Relaxed crystal structures

CaSiH (Cmcm), relaxed in r2SCAN:
{"group": "Cmcm", "cell": {"a": 4.11, "b": 12.787, "c": 3.851}, "sites": [["Ca", "4c", 0, 0.1613, 0.25], ["Si", "4c", 0, 0.4507, 0.25], ["H", "4c", 0, 0.7462, 0.25]]}

NbSiB (Cmcm), relaxed in r2SCAN:
{"group": "Cmcm", "cell": {"a": 3.291, "b": 13.449, "c": 3.178}, "sites": [["Nb", "4c", 0, 0.0979, 0.25], ["B", "4c", 0, 0.467, 0.25], ["Si", "4c", 0, 0.2976, 0.25]]}

CrSiB (Cmcm), relaxed in r2SCAN:
{"group": "Cmcm", "cell": {"a": 2.97, "b": 12.569, "c": 3.034}, "sites": [["Cr", "4c", 0, 0.1004, 0.25], ["B", "4c", 0, 0.4668, 0.25], ["Si", "4c", 0, 0.3, 0.25]]}

VSiB (Pnma), relaxed in r2SCAN:
{"group": "Pnma", "cell": {"a": 5.971, "b": 3.12, "c": 6.426}, "sites": [["V", "4c", 0.0536, 0.25, 0.6825], ["Si", "4c", 0.1564, 0.25, 0.0483], ["B", "4c", 0.7191, 0.25, 0.1396]]}
